Relaxed structures from a DFT study of the etch step (*O)3Si(OH) + HI(g) → (*O)3SiI + H2O(g) (HI replacing OH) on amorphous SiO2 with 4.1 OH per nm²

They can include metastable forms and reference structures, such as a clean host or a free molecule. Learned potentials proposed many of the starting structures, and made any amorphous part.

A slab (H13IO60Si29), relaxed in r2SCAN+rVV10 with the first 34 atoms held:
103
Lattice="12.0481 0 0 -0.1842 12.0409 0 0 0 27.5" pbc="T T F"
H 6.495 8.504 6
H 1.397 2.37 6.221
H 5.891 4.253 6.189
H 11.44 11.547 6.235
O 0.269 11.591 6.618
O 0.771 2.226 6.933
O 8.161 3.645 7.092
H 10.633 4.226 7.212
Si 6.606 3.958 7.436
Si 6.571 8.685 7.449
Si 0.771 0.764 7.654
O 7.192 10.182 7.743
H 2.94 4.14 7.884
Si 9.444 3.98 8.027
O 5.941 2.668 8.148
O 7.549 7.546 8.092
O 5.076 8.57 8.086
O 2.237 0.405 8.21
O 6.488 5.182 8.481
O 9.145 0.083 8.704
O 11.695 0.874 8.784
O 9.067 5.368 8.81
O 3.884 10.753 8.875
O 9.703 2.679 8.951
Si 7.654 6.183 8.968
Si 7.948 10.878 9
Si 3.326 0.06 9.347
Si 10.2 1.178 9.301
Si 4.285 9.267 9.312
O 8.806 9.659 9.647
O 2.968 8.441 9.835
O 6.863 11.426 10.101
O 5.329 9.28 10.562
O 2.308 11.819 10.685
Si 3.015 4.295 9.332
O 3.01 5.892 9.462
O 4.472 1.164 9.66
Si 5.365 2.515 9.668
O 4.386 3.748 9.988
O 1.809 3.594 10.161
O 7.317 6.417 10.535
Si 2.85 7.021 10.574
O 6.532 2.621 10.806
O 10.348 1.089 10.902
Si 9.201 9.468 11.213
O 1.408 6.786 11.285
O 10.692 9.98 11.491
O 11.732 3.266 11.555
O 4.133 7.031 11.579
Si 1.3 3.308 11.675
O 8.999 7.955 11.712
Si 7.111 11.487 11.705
O 9.05 3.176 11.774
Si 10.457 2.351 11.921
Si 4.96 8.403 11.912
O 7.962 0.86 12.049
Si 7.616 2.435 12
Si 7.651 7.083 11.963
Si 2.013 0.28 12.144
O 8.185 10.36 12.1
O 1.953 1.914 12.221
O 0.338 11.777 12.369
O 6.407 8.002 12.488
O 1.688 4.571 12.652
O 5.87 11.321 12.729
Si 1.177 6.122 12.752
Si 11.431 10.566 12.803
O 3.971 9.26 12.852
O 7.927 6.047 13.168
O 2.771 11.624 13.268
O 10.721 1.811 13.409
O 11.714 6.145 13.359
O 0.236 9.31 13.36
O 7.14 2.769 13.515
O 1.967 7.171 13.724
O 10.357 11.213 13.851
Si 3.374 10.28 13.96
Si 1.178 8.457 14.372
Si 5.961 11.277 14.38
Si 10.329 0.672 14.489
H 8.032 10.419 14.518
Si 8.232 6.475 14.72
O 9.698 7.191 14.734
Si 7.404 1.849 14.847
Si 11.193 6.621 14.844
O 8.778 0.972 14.856
O 2.29 9.499 14.886
O 7.144 10.268 14.864
O 4.58 10.684 14.94
O 6.249 0.733 14.95
H 7.036 8.358 15.143
O 7.109 7.416 15.36
O 0.155 7.763 15.43
O 8.337 5.119 15.623
O 11.283 0.73 15.779
O 11.081 5.35 15.858
H 7.528 3.762 15.962
H 9.227 4.971 15.99
O 7.328 2.808 16.148
H 11.844 4.947 16.276
H 11.022 1.274 16.536
H 8.503 2.629 17.335
I 9.801 2.664 18.394

A slab (H13IO60Si29), relaxed in r2SCAN+rVV10 with the first 34 atoms held:
103
Lattice="12.0481 0 0 -0.1842 12.0409 0 0 0 27.5" pbc="T T F"
H 6.495 8.504 6
H 1.397 2.37 6.221
H 5.891 4.253 6.189
H 11.44 11.547 6.235
O 0.269 11.591 6.618
O 0.771 2.226 6.933
O 8.161 3.645 7.092
H 10.633 4.226 7.212
Si 6.606 3.958 7.436
Si 6.571 8.685 7.449
Si 0.771 0.764 7.654
O 7.192 10.182 7.743
H 2.94 4.14 7.884
Si 9.444 3.98 8.027
O 5.941 2.668 8.148
O 7.549 7.546 8.092
O 5.076 8.57 8.086
O 2.237 0.405 8.21
O 6.488 5.182 8.481
O 9.145 0.083 8.704
O 11.695 0.874 8.784
O 9.067 5.368 8.81
O 3.884 10.753 8.875
O 9.703 2.679 8.951
Si 7.654 6.183 8.968
Si 7.948 10.878 9
Si 3.326 0.06 9.347
Si 10.2 1.178 9.301
Si 4.285 9.267 9.312
O 8.806 9.659 9.647
O 2.968 8.441 9.835
O 6.863 11.426 10.101
O 5.329 9.28 10.562
O 2.308 11.819 10.685
Si 3.018 4.295 9.33
O 3.017 5.892 9.456
O 4.471 1.163 9.659
Si 5.366 2.513 9.668
O 4.387 3.746 9.989
O 1.808 3.596 10.155
O 7.32 6.42 10.535
Si 2.853 7.019 10.569
O 6.533 2.611 10.803
O 10.345 1.092 10.903
Si 9.197 9.472 11.215
O 1.406 6.785 11.27
O 11.727 3.275 11.544
O 10.679 10 11.506
O 4.136 7.027 11.574
Si 1.296 3.311 11.668
O 9.001 7.959 11.716
Si 7.103 11.487 11.704
O 9.04 3.175 11.778
Si 10.452 2.361 11.915
Si 4.96 8.4 11.911
Si 7.606 2.432 12.009
Si 7.655 7.081 11.965
Si 2.012 0.281 12.143
O 7.958 0.856 12.063
O 8.175 10.357 12.103
O 1.943 1.914 12.213
O 0.335 11.785 12.379
O 6.407 7.994 12.492
O 1.683 4.575 12.644
Si 1.176 6.126 12.739
O 5.857 11.306 12.717
Si 11.414 10.588 12.821
O 3.966 9.252 12.851
O 7.942 6.041 13.163
O 11.712 6.146 13.346
O 2.769 11.616 13.261
O 10.727 1.832 13.406
O 0.203 9.326 13.39
O 7.113 2.774 13.512
O 1.956 7.185 13.706
O 10.342 11.253 13.867
Si 3.371 10.275 13.958
Si 1.166 8.461 14.372
H 8.006 10.353 14.414
Si 5.957 11.259 14.367
Si 10.295 0.716 14.491
Si 8.245 6.425 14.725
Si 11.208 6.599 14.843
O 9.707 7.153 14.766
O 7.146 10.252 14.84
O 6.243 0.712 14.931
O 8.765 1.049 14.883
Si 7.351 1.878 14.87
O 2.281 9.501 14.883
O 4.579 10.667 14.938
H 7.019 8.283 15.154
O 7.116 7.348 15.385
O 0.158 7.749 15.432
O 8.369 5.054 15.598
O 11.256 0.817 15.789
I 3.063 2.503 15.795
O 11.147 5.307 15.842
H 9.269 4.89 15.921
H 7.459 3.716 16.071
H 11.958 4.855 16.088
O 7.143 2.794 16.168
H 4.596 2.752 16.252
H 10.895 1.175 16.601

A slab (H13IO60Si29), relaxed in r2SCAN+rVV10 with the first 34 atoms held:
103
Lattice="12.0481 0 0 -0.1842 12.0409 0 0 0 27.5" pbc="T T F"
H 6.495 8.504 6
H 1.397 2.37 6.221
H 5.891 4.253 6.189
H 11.44 11.547 6.235
O 0.269 11.591 6.618
O 0.771 2.226 6.933
O 8.161 3.645 7.092
H 10.633 4.226 7.212
Si 6.606 3.958 7.436
Si 6.571 8.685 7.449
Si 0.771 0.764 7.654
O 7.192 10.182 7.743
H 2.94 4.14 7.884
Si 9.444 3.98 8.027
O 5.941 2.668 8.148
O 7.549 7.546 8.092
O 5.076 8.57 8.086
O 2.237 0.405 8.21
O 6.488 5.182 8.481
O 9.145 0.083 8.704
O 11.695 0.874 8.784
O 9.067 5.368 8.81
O 3.884 10.753 8.875
O 9.703 2.679 8.951
Si 7.654 6.183 8.968
Si 7.948 10.878 9
Si 3.326 0.06 9.347
Si 10.2 1.178 9.301
Si 4.285 9.267 9.312
O 8.806 9.659 9.647
O 2.968 8.441 9.835
O 6.863 11.426 10.101
O 5.329 9.28 10.562
O 2.308 11.819 10.685
Si 3.015 4.296 9.331
O 3.011 5.892 9.461
O 4.472 1.164 9.66
Si 5.365 2.514 9.668
O 4.386 3.748 9.988
O 1.809 3.594 10.161
O 7.318 6.417 10.535
Si 2.85 7.021 10.574
O 6.533 2.62 10.805
O 10.348 1.089 10.902
Si 9.201 9.469 11.213
O 1.407 6.785 11.282
O 10.69 9.984 11.492
O 11.732 3.268 11.554
O 4.133 7.03 11.578
Si 1.3 3.309 11.674
O 9 7.956 11.712
Si 7.11 11.487 11.705
O 9.049 3.176 11.774
Si 10.457 2.352 11.92
Si 4.96 8.403 11.912
O 7.962 0.86 12.05
Si 7.616 2.435 12
Si 7.652 7.082 11.963
Si 2.013 0.28 12.144
O 8.183 10.359 12.1
O 1.953 1.914 12.221
O 0.338 11.778 12.37
O 6.408 8 12.488
O 1.688 4.571 12.652
O 5.869 11.321 12.729
Si 1.177 6.122 12.75
Si 11.429 10.569 12.805
O 3.971 9.26 12.852
O 7.93 6.047 13.168
O 2.771 11.624 13.268
O 10.722 1.813 13.408
O 11.714 6.143 13.358
O 0.232 9.311 13.362
O 7.136 2.769 13.514
O 1.965 7.172 13.721
O 10.356 11.218 13.854
Si 3.374 10.28 13.96
Si 1.176 8.458 14.372
Si 5.96 11.275 14.379
Si 10.327 0.678 14.491
H 8.031 10.415 14.514
Si 8.233 6.471 14.721
O 9.699 7.188 14.74
Si 7.399 1.851 14.848
Si 11.194 6.618 14.844
O 8.777 0.981 14.856
O 2.288 9.5 14.884
O 7.143 10.266 14.862
O 4.58 10.682 14.94
O 6.249 0.731 14.951
H 7.034 8.351 15.144
O 7.107 7.409 15.361
O 0.155 7.761 15.429
O 8.339 5.114 15.622
O 11.281 0.742 15.782
O 11.083 5.346 15.857
H 7.52 3.761 15.967
H 9.23 4.962 15.983
O 7.31 2.81 16.147
H 11.854 4.891 16.201
H 11.003 1.267 16.547
H 8.471 2.603 17.358
I 9.758 2.603 18.427

A slab (H11IO59Si29), relaxed in r2SCAN+rVV10 with the first 34 atoms held:
100
Lattice="12.0481 0 0 -0.1842 12.0409 0 0 0 27.5" pbc="T T F"
H 6.495 8.504 6
H 1.397 2.37 6.221
H 5.891 4.253 6.189
H 11.44 11.547 6.235
O 0.269 11.591 6.618
O 0.771 2.226 6.933
O 8.161 3.645 7.092
H 10.633 4.226 7.212
Si 6.606 3.958 7.436
Si 6.571 8.685 7.449
Si 0.771 0.764 7.654
O 7.192 10.182 7.743
H 2.94 4.14 7.884
Si 9.444 3.98 8.027
O 5.941 2.668 8.148
O 7.549 7.546 8.092
O 5.076 8.57 8.086
O 2.237 0.405 8.21
O 6.488 5.182 8.481
O 9.145 0.083 8.704
O 11.695 0.874 8.784
O 9.067 5.368 8.81
O 3.884 10.753 8.875
O 9.703 2.679 8.951
Si 7.654 6.183 8.968
Si 7.948 10.878 9
Si 3.326 0.06 9.347
Si 10.2 1.178 9.301
Si 4.285 9.267 9.312
O 8.806 9.659 9.647
O 2.968 8.441 9.835
O 6.863 11.426 10.101
O 5.329 9.28 10.562
O 2.308 11.819 10.685
Si 3.008 4.295 9.33
O 3.012 5.891 9.456
O 4.472 1.163 9.659
Si 5.36 2.516 9.666
O 4.376 3.744 9.989
O 1.796 3.599 10.156
O 7.301 6.469 10.51
Si 2.86 7.02 10.57
O 6.521 2.624 10.808
O 10.322 1.089 10.905
Si 9.192 9.476 11.216
O 1.415 6.792 11.274
O 10.671 10.018 11.491
O 11.72 3.258 11.553
O 4.144 7.024 11.571
Si 1.289 3.306 11.67
O 9.006 7.968 11.737
Si 7.085 11.485 11.706
O 9.023 3.161 11.79
Si 10.438 2.351 11.928
Si 4.977 8.391 11.919
Si 7.581 2.445 12.022
Si 7.669 7.068 11.956
Si 2.006 0.283 12.139
O 7.904 0.863 12.1
O 8.168 10.362 12.105
O 1.957 1.919 12.217
O 0.319 11.811 12.355
O 6.417 7.957 12.518
O 1.677 4.572 12.645
Si 1.164 6.122 12.731
O 5.83 11.265 12.698
Si 11.412 10.605 12.801
O 3.972 9.232 12.864
O 8.009 5.897 12.991
O 11.692 6.149 13.311
O 0.225 9.346 13.339
O 2.745 11.601 13.261
O 10.723 1.81 13.412
O 7.06 2.812 13.526
O 1.926 7.169 13.73
O 10.35 11.247 13.867
Si 3.36 10.262 13.958
H 7.857 10.125 14.241
Si 1.134 8.468 14.354
Si 5.938 11.265 14.352
Si 10.278 0.7 14.494
Si 8.468 5.731 14.535
O 9.102 4.24 14.732
Si 7.338 1.872 14.839
O 6.182 0.754 14.851
O 8.742 1.067 14.87
Si 11.241 6.523 14.851
O 9.663 6.81 14.852
O 2.265 9.485 14.882
O 7.176 10.379 14.87
O 4.553 10.694 14.938
H 9.907 4.209 15.269
O 0.072 7.791 15.388
O 7.19 6.059 15.455
O 11.193 0.795 15.824
O 11.474 5.237 15.835
H 0.316 5.024 16.123
H 6.966 5.43 16.149
H 10.818 1.212 16.601
I 6.992 2.941 17.015

A slab (H11IO59Si29), relaxed in r2SCAN+rVV10 with the first 34 atoms held:
100
Lattice="12.0481 0 0 -0.1842 12.0409 0 0 0 27.5" pbc="T T F"
H 6.495 8.504 6
H 1.397 2.37 6.221
H 5.891 4.253 6.189
H 11.44 11.547 6.235
O 0.269 11.591 6.618
O 0.771 2.226 6.933
O 8.161 3.645 7.092
H 10.633 4.226 7.212
Si 6.606 3.958 7.436
Si 6.571 8.685 7.449
Si 0.771 0.764 7.654
O 7.192 10.182 7.743
H 2.94 4.14 7.884
Si 9.444 3.98 8.027
O 5.941 2.668 8.148
O 7.549 7.546 8.092
O 5.076 8.57 8.086
O 2.237 0.405 8.21
O 6.488 5.182 8.481
O 9.145 0.083 8.704
O 11.695 0.874 8.784
O 9.067 5.368 8.81
O 3.884 10.753 8.875
O 9.703 2.679 8.951
Si 7.654 6.183 8.968
Si 7.948 10.878 9
Si 3.326 0.06 9.347
Si 10.2 1.178 9.301
Si 4.285 9.267 9.312
O 8.806 9.659 9.647
O 2.968 8.441 9.835
O 6.863 11.426 10.101
O 5.329 9.28 10.562
O 2.308 11.819 10.685
Si 3.006 4.294 9.33
O 3.006 5.89 9.458
O 4.472 1.163 9.659
Si 5.361 2.517 9.668
O 4.376 3.745 9.987
O 1.795 3.596 10.155
O 7.295 6.469 10.51
Si 2.856 7.02 10.571
O 6.522 2.627 10.811
O 10.326 1.093 10.905
Si 9.195 9.478 11.216
O 1.415 6.792 11.284
O 10.677 10.01 11.494
O 11.721 3.264 11.56
O 4.144 7.024 11.57
Si 1.291 3.308 11.672
O 8.998 7.969 11.733
Si 7.09 11.486 11.705
O 9.024 3.164 11.796
Si 10.439 2.354 11.93
Si 4.971 8.394 11.915
Si 7.582 2.445 12.029
Si 7.661 7.074 11.952
Si 2.01 0.284 12.14
O 7.91 0.864 12.091
O 8.177 10.369 12.104
O 1.957 1.918 12.216
O 0.326 11.803 12.364
O 6.407 7.958 12.526
O 1.69 4.571 12.644
Si 1.177 6.119 12.744
O 5.838 11.262 12.7
Si 11.416 10.598 12.805
O 3.966 9.235 12.858
O 7.984 5.914 13.006
O 11.71 6.139 13.336
O 0.227 9.338 13.345
O 2.757 11.609 13.262
O 10.726 1.807 13.413
O 7.065 2.8 13.532
O 1.942 7.173 13.733
O 10.352 11.239 13.871
Si 3.364 10.267 13.956
H 7.95 10.259 14.328
Si 1.148 8.47 14.358
Si 5.947 11.255 14.352
Si 10.28 0.697 14.494
Si 8.461 5.829 14.553
O 9.055 4.336 14.782
O 9.68 6.896 14.81
O 6.192 0.738 14.852
O 8.739 1.046 14.854
Si 7.337 1.872 14.859
Si 11.246 6.544 14.861
O 2.272 9.495 14.883
O 7.152 10.311 14.865
O 4.566 10.673 14.937
H 9.761 4.277 15.438
O 0.1 7.795 15.406
H 6.847 7.038 15.513
O 7.24 6.162 15.554
O 11.188 0.774 15.828
O 11.436 5.277 15.876
H 0.191 5.223 16.398
H 10.855 1.281 16.57
I 7.023 2.969 16.996

A slab (H11IO59Si29), relaxed in r2SCAN+rVV10 with the first 34 atoms held:
100
Lattice="12.0481 0 0 -0.1842 12.0409 0 0 0 27.5" pbc="T T F"
H 6.495 8.504 6
H 1.397 2.37 6.221
H 5.891 4.253 6.189
H 11.44 11.547 6.235
O 0.269 11.591 6.618
O 0.771 2.226 6.933
O 8.161 3.645 7.092
H 10.633 4.226 7.212
Si 6.606 3.958 7.436
Si 6.571 8.685 7.449
Si 0.771 0.764 7.654
O 7.192 10.182 7.743
H 2.94 4.14 7.884
Si 9.444 3.98 8.027
O 5.941 2.668 8.148
O 7.549 7.546 8.092
O 5.076 8.57 8.086
O 2.237 0.405 8.21
O 6.488 5.182 8.481
O 9.145 0.083 8.704
O 11.695 0.874 8.784
O 9.067 5.368 8.81
O 3.884 10.753 8.875
O 9.703 2.679 8.951
Si 7.654 6.183 8.968
Si 7.948 10.878 9
Si 3.326 0.06 9.347
Si 10.2 1.178 9.301
Si 4.285 9.267 9.312
O 8.806 9.659 9.647
O 2.968 8.441 9.835
O 6.863 11.426 10.101
O 5.329 9.28 10.562
O 2.308 11.819 10.685
Si 3.009 4.297 9.332
O 3 5.892 9.468
O 4.474 1.164 9.662
Si 5.362 2.518 9.668
O 4.382 3.748 9.989
O 1.802 3.587 10.152
O 7.31 6.465 10.516
Si 2.851 7.023 10.582
O 6.536 2.632 10.807
O 10.317 1.082 10.904
Si 9.205 9.48 11.213
O 1.413 6.792 11.3
O 10.68 10.029 11.485
O 11.732 3.248 11.552
O 4.144 7.026 11.574
Si 1.306 3.307 11.672
O 9.014 7.972 11.728
Si 7.089 11.473 11.706
Si 10.468 2.327 11.93
O 9.043 3.156 11.863
Si 4.97 8.398 11.918
Si 7.58 2.425 12.029
Si 7.668 7.09 11.957
Si 2.014 0.285 12.142
O 7.917 0.853 12.08
O 8.179 10.361 12.105
O 1.973 1.92 12.216
O 0.324 11.821 12.358
O 6.415 7.979 12.512
O 1.699 4.569 12.639
O 5.841 11.26 12.704
Si 1.174 6.114 12.763
Si 11.43 10.6 12.799
O 3.963 9.241 12.855
O 7.992 5.952 13.03
O 0.259 9.345 13.306
O 2.759 11.612 13.263
O 10.739 1.803 13.418
O 11.709 6.111 13.36
O 7.069 2.78 13.537
O 1.937 7.172 13.748
H 9.265 3.911 13.764
O 10.369 11.228 13.877
Si 3.363 10.268 13.959
H 7.892 10.119 14.258
Si 1.145 8.479 14.356
Si 5.953 11.237 14.359
Si 10.306 0.681 14.503
O 9.162 4.291 14.646
Si 8.52 5.788 14.562
O 8.762 1.046 14.845
O 6.199 0.723 14.868
Si 7.352 1.838 14.86
Si 11.284 6.518 14.905
O 9.71 6.857 14.868
O 2.269 9.503 14.885
O 7.182 10.338 14.87
O 4.565 10.675 14.938
O 0.075 7.843 15.394
O 7.362 6.096 15.632
O 11.228 0.752 15.821
O 11.675 5.298 15.902
H 6.811 5.365 15.928
H 11.183 1.545 16.36
H 0.12 5.544 16.686
I 7.033 2.953 16.996

A slab (H11IO59Si29), relaxed in r2SCAN+rVV10 with the first 34 atoms held:
100
Lattice="12.0481 0 0 -0.1842 12.0409 0 0 0 27.5" pbc="T T F"
H 6.495 8.504 6
H 1.397 2.37 6.221
H 5.891 4.253 6.189
H 11.44 11.547 6.236
O 0.269 11.59 6.618
O 0.771 2.226 6.933
O 8.161 3.645 7.092
H 10.634 4.226 7.212
Si 6.606 3.958 7.436
Si 6.571 8.685 7.449
Si 0.771 0.764 7.654
O 7.192 10.182 7.744
H 2.94 4.14 7.884
Si 9.444 3.98 8.027
O 5.941 2.668 8.148
O 7.549 7.546 8.092
O 5.076 8.57 8.086
O 2.237 0.405 8.21
O 6.488 5.182 8.481
O 9.145 0.083 8.704
O 11.695 0.874 8.784
O 9.067 5.368 8.81
O 3.884 10.753 8.875
O 9.703 2.679 8.951
Si 7.654 6.183 8.968
Si 7.948 10.878 9
Si 3.326 0.06 9.346
Si 10.2 1.178 9.301
Si 4.285 9.267 9.312
O 8.806 9.659 9.647
O 2.968 8.441 9.835
O 6.863 11.426 10.101
O 5.329 9.28 10.562
O 2.308 11.819 10.685
Si 3.009 4.294 9.329
O 3.007 5.891 9.457
O 4.471 1.164 9.659
Si 5.362 2.517 9.669
O 4.378 3.747 9.987
O 1.798 3.595 10.152
O 7.298 6.468 10.511
Si 2.857 7.019 10.57
O 6.519 2.624 10.816
O 10.331 1.099 10.905
Si 9.192 9.477 11.216
O 1.415 6.791 11.282
O 11.72 3.277 11.546
O 10.671 10.015 11.498
O 4.143 7.023 11.57
Si 1.29 3.309 11.667
O 9.001 7.968 11.734
Si 7.09 11.487 11.705
O 9.021 3.168 11.791
Si 10.441 2.368 11.921
Si 4.972 8.392 11.915
Si 7.583 2.441 12.03
Si 7.664 7.071 11.954
Si 2.006 0.283 12.139
O 7.919 0.862 12.082
O 8.172 10.364 12.105
O 1.949 1.917 12.214
O 0.323 11.802 12.367
O 6.408 7.954 12.525
O 1.693 4.57 12.642
Si 1.178 6.118 12.742
O 5.838 11.269 12.701
Si 11.411 10.599 12.81
O 3.967 9.234 12.858
O 7.991 5.913 13.008
O 11.715 6.134 13.342
O 0.22 9.338 13.349
O 2.755 11.609 13.261
O 10.737 1.828 13.404
O 7.071 2.785 13.536
O 1.944 7.174 13.729
O 10.348 11.242 13.88
Si 3.363 10.267 13.953
H 7.942 10.248 14.317
Si 1.146 8.466 14.356
Si 5.948 11.251 14.354
Si 10.298 0.72 14.481
Si 8.467 5.81 14.556
O 8.749 1.021 14.842
O 9.054 4.313 14.768
O 9.683 6.877 14.829
O 6.204 0.728 14.866
Si 7.353 1.86 14.866
Si 11.251 6.53 14.871
O 2.268 9.496 14.88
O 7.148 10.295 14.86
O 4.563 10.674 14.937
H 9.764 4.237 15.42
O 0.099 7.791 15.404
H 6.859 7.019 15.526
O 7.24 6.138 15.554
O 11.25 0.949 15.769
O 11.424 5.266 15.887
H 0.243 5.029 16.22
H 11.123 0.406 16.547
I 7.04 2.955 17.001

A slab (H11IO59Si29), relaxed in r2SCAN+rVV10 with the first 34 atoms held:
100
Lattice="12.0481 0 0 -0.1842 12.0409 0 0 0 27.5" pbc="T T F"
H 6.495 8.504 6
H 1.397 2.37 6.221
H 5.891 4.253 6.189
H 11.44 11.547 6.235
O 0.269 11.591 6.618
O 0.771 2.226 6.933
O 8.161 3.645 7.092
H 10.633 4.226 7.212
Si 6.606 3.958 7.436
Si 6.571 8.685 7.449
Si 0.771 0.764 7.654
O 7.192 10.182 7.743
H 2.94 4.14 7.884
Si 9.444 3.98 8.027
O 5.941 2.668 8.148
O 7.549 7.546 8.092
O 5.076 8.57 8.086
O 2.237 0.405 8.21
O 6.488 5.182 8.481
O 9.145 0.083 8.704
O 11.695 0.874 8.784
O 9.067 5.368 8.81
O 3.884 10.753 8.875
O 9.703 2.679 8.951
Si 7.654 6.183 8.968
Si 7.948 10.878 9
Si 3.326 0.06 9.347
Si 10.2 1.178 9.301
Si 4.285 9.267 9.312
O 8.806 9.659 9.647
O 2.968 8.441 9.835
O 6.863 11.426 10.101
O 5.329 9.28 10.562
O 2.308 11.819 10.685
Si 3.006 4.294 9.331
O 3.001 5.89 9.462
O 4.472 1.164 9.66
Si 5.362 2.517 9.669
O 4.377 3.747 9.987
O 1.797 3.591 10.154
O 7.294 6.468 10.51
Si 2.854 7.021 10.573
O 6.52 2.626 10.815
O 10.328 1.093 10.905
Si 9.196 9.477 11.215
O 1.415 6.795 11.291
O 10.681 10.004 11.491
O 11.721 3.266 11.556
O 4.143 7.024 11.571
Si 1.291 3.307 11.671
O 8.999 7.968 11.731
Si 7.093 11.486 11.705
O 9.025 3.165 11.793
Si 10.44 2.356 11.928
Si 4.971 8.395 11.915
Si 7.584 2.444 12.029
Si 7.66 7.075 11.951
Si 2.01 0.283 12.14
O 7.913 0.863 12.09
O 8.181 10.369 12.103
O 1.954 1.916 12.217
O 0.327 11.799 12.365
O 6.407 7.96 12.525
O 1.692 4.57 12.642
Si 1.178 6.116 12.749
O 5.843 11.262 12.702
Si 11.419 10.591 12.802
O 3.967 9.236 12.859
O 7.982 5.917 13.008
O 11.71 6.134 13.342
O 0.232 9.333 13.342
O 2.76 11.611 13.262
O 10.728 1.808 13.409
O 7.076 2.797 13.536
O 1.943 7.169 13.741
O 10.351 11.229 13.866
Si 3.368 10.27 13.956
H 7.962 10.264 14.345
Si 1.152 8.47 14.36
Si 5.953 11.251 14.355
Si 10.293 0.689 14.487
Si 8.465 5.846 14.553
O 9.066 4.356 14.782
O 9.682 6.918 14.801
O 6.207 0.733 14.859
O 8.756 1.043 14.856
Si 7.353 1.865 14.86
Si 11.246 6.552 14.862
O 2.275 9.497 14.884
O 7.154 10.3 14.868
O 4.569 10.674 14.938
O 0.1 7.802 15.41
H 9.74 4.295 15.471
O 7.249 6.182 15.561
H 6.894 7.075 15.56
O 11.221 0.737 15.808
O 11.456 5.287 15.881
H 11.043 1.403 16.473
H 0.088 5.377 16.552
I 7.05 2.975 16.993
